Relaxed crystal structures

Bi3ScO7 (C2221), relaxed in r2SCAN:
{"group": "C222_1", "cell": {"a": 7.759, "b": 10.566, "c": 7.603}, "sites": [["Bi", "4a", 0.0443, 0, 0], ["Bi", "8c", 0.231, 0.2663, 0.7655], ["Sc", "4a", 0.5089, 0, 0], ["O", "4b", 0, 0.148, 0.25], ["O", "4b", 0, 0.5857, 0.25], ["O", "4b", 0, 0.8496, 0.25], ["O", "8c", 0.1937, 0.3584, 0.0417], ["O", "8c", 0.2146, 0.386, 0.445]]}

ScTaCo2Bi2 (I-42d), relaxed in r2SCAN:
{"group": "I-42d", "cell": {"a": 6.095, "c": 12.199}, "sites": [["Sc", "4a", 0, 0, 0], ["Ta", "4b", 0, 0, 0.5], ["Co", "8d", 0.2739, 0.25, 0.125], ["Bi", "8c", 0, 0, 0.2455]]}

ScTaCo2Bi2 (I-42d), relaxed in PBEsol:
{"group": "I-42d", "cell": {"a": 6.058, "c": 12.125}, "sites": [["Sc", "4a", 0, 0, 0], ["Ta", "4b", 0, 0, 0.5], ["Co", "8d", 0.2727, 0.25, 0.125], ["Bi", "8c", 0, 0, 0.2453]]}

ScTaCo2BiSb (I-4), relaxed in r2SCAN:
{"group": "I-4", "cell": {"a": 6.032, "c": 12.069}, "sites": [["Sc", "2a", 0, 0, 0], ["Sc", "2c", 0, 0.5, 0.25], ["Ta", "2b", 0, 0, 0.5], ["Ta", "2d", 0, 0.5, 0.75], ["Co", "8g", 0.2721, 0.2501, 0.1217], ["Bi", "4e", 0, 0, 0.2458], ["Sb", "4f", 0, 0.5, 0.0028]]}

ScTaIr2BiSb (I-4), relaxed in r2SCAN:
{"group": "I-4", "cell": {"a": 6.298, "c": 12.638}, "sites": [["Sc", "2a", 0, 0, 0], ["Sc", "2c", 0, 0.5, 0.25], ["Ta", "2b", 0, 0, 0.5], ["Ta", "2d", 0, 0.5, 0.75], ["Ir", "8g", 0.2729, 0.25, 0.1215], ["Bi", "4e", 0, 0, 0.243], ["Sb", "4f", 0, 0.5, 0.0057]]}

ScHfIr2BiTe (I-4), relaxed in r2SCAN:
{"group": "I-4", "cell": {"a": 6.367, "c": 12.738}, "sites": [["Sc", "2a", 0, 0, 0], ["Sc", "2c", 0, 0.5, 0.25], ["Hf", "2b", 0, 0, 0.5], ["Hf", "2d", 0, 0.5, 0.75], ["Ir", "8g", 0.2607, 0.2493, 0.1203], ["Bi", "4e", 0, 0, 0.2467], ["Te", "4f", 0, 0.5, 0.0029]]}

ScHf2Ir2PtBiSb2 (Imm2), relaxed in r2SCAN:
{"group": "Imm2", "cell": {"a": 4.486, "b": 13.516, "c": 6.359}, "sites": [["Sc", "2a", 0, 0, 0], ["Hf", "4d", 0, 0.3306, 0.0034], ["Bi", "2a", 0, 0, 0.5102], ["Sb", "4d", 0, 0.3342, 0.4983], ["Pt", "2b", 0, 0.5, 0.7482], ["Ir", "4d", 0, 0.1738, 0.7528]]}

ScHf2Ir2PdBiSb2 (Imm2), relaxed in r2SCAN:
{"group": "Imm2", "cell": {"a": 4.476, "b": 13.517, "c": 6.355}, "sites": [["Sc", "2a", 0, 0, 0], ["Hf", "4d", 0, 0.3303, 0.0088], ["Bi", "2a", 0, 0, 0.5085], ["Sb", "4d", 0, 0.3348, 0.5038], ["Pd", "2b", 0, 0.5, 0.7505], ["Ir", "4d", 0, 0.1738, 0.7573]]}

Sc3Hf6Ir6PdPt2Bi3Sb6 (Imm2), relaxed in r2SCAN:
{"group": "Imm2", "cell": {"a": 13.447, "b": 13.517, "c": 6.357}, "sites": [["Sc", "2a", 0, 0, 0], ["Sc", "4c", 0.333, 0, -0.0023], ["Hf", "4d", 0, 0.3297, 0.0046], ["Hf", "8e", 0.3333, 0.3309, 0.0033], ["Bi", "2a", 0, 0, 0.5099], ["Bi", "4c", 0.3351, 0, 0.5074], ["Sb", "4d", 0, 0.3346, 0.4998], ["Sb", "8e", 0.3331, 0.3343, 0.4981], ["Pd", "2b", 0, 0.5, 0.7469], ["Pt", "4c", 0.1669, 0, 0.2477], ["Ir", "4d", 0, 0.1734, 0.7535], ["Ir", "8e", 0.3333, 0.174, 0.7525]]}

Sc3Hf6Ir6PdPt2Bi3Sb6 (Imm2), relaxed in r2SCAN:
{"group": "Imm2", "cell": {"a": 4.488, "b": 40.554, "c": 6.349}, "sites": [["Sc", "2a", 0, 0, 0], ["Sc", "4d", 0, 0.4418, 0.0049], ["Hf", "4d", 0, 0.1138, 0.005], ["Hf", "4d", 0, 0.3319, 0.0049], ["Hf", "4d", 0, 0.2227, 0.0051], ["Bi", "2a", 0, 0, 0.5076], ["Bi", "4d", 0, 0.4434, 0.5129], ["Sb", "4d", 0, 0.1134, 0.4999], ["Sb", "4d", 0, 0.3317, 0.5021], ["Sb", "4d", 0, 0.2226, 0.5028], ["Pd", "2b", 0, 0.5, 0.7536], ["Pt", "4d", 0, 0.0591, 0.7522], ["Ir", "4d", 0, 0.3851, 0.7544], ["Ir", "4d", 0, 0.1679, 0.7553], ["Ir", "4d", 0, 0.2772, 0.7541]]}

Sc3Hf6Ir6PdPt2Bi3Sb6 (P3m1), relaxed in r2SCAN:
{"group": "P3m1", "cell": {"a": 4.487, "c": 33.135}, "sites": [["Sc", "1b", "1/3", "2/3", 0.1138], ["Sc", "1c", "2/3", "1/3", 0.2288], ["Sc", "1a", 0, 0, 0.3429], ["Hf", "1b", "1/3", "2/3", 0.4514], ["Hf", "1c", "2/3", "1/3", 0.5606], ["Hf", "1a", 0, 0, 0.6698], ["Hf", "1b", "1/3", "2/3", 0.779], ["Hf", "1c", "2/3", "1/3", 0.8882], ["Hf", "1a", 0, 0, -0.0021], ["Pt", "1a", 0, 0, 0.0828], ["Pd", "1b", "1/3", "2/3", 0.1988], ["Pt", "1c", "2/3", "1/3", 0.3148], ["Ir", "1a", 0, 0, 0.4254], ["Ir", "1b", "1/3", "2/3", 0.534], ["Ir", "1c", "2/3", "1/3", 0.6432], ["Ir", "1a", 0, 0, 0.7523], ["Ir", "1b", "1/3", "2/3", 0.8615], ["Ir", "1c", "2/3", "1/3", 0.9701], ["Bi", "1c", "2/3", "1/3", 0.0548], ["Bi", "1a", 0, 0, 0.1694], ["Bi", "1b", "1/3", "2/3", 0.2835], ["Sb", "1c", "2/3", "1/3", 0.3974], ["Sb", "1a", 0, 0, 0.5066], ["Sb", "1b", "1/3", "2/3", 0.6157], ["Sb", "1c", "2/3", "1/3", 0.7249], ["Sb", "1a", 0, 0, 0.8341], ["Sb", "1b", "1/3", "2/3", 0.9433]]}
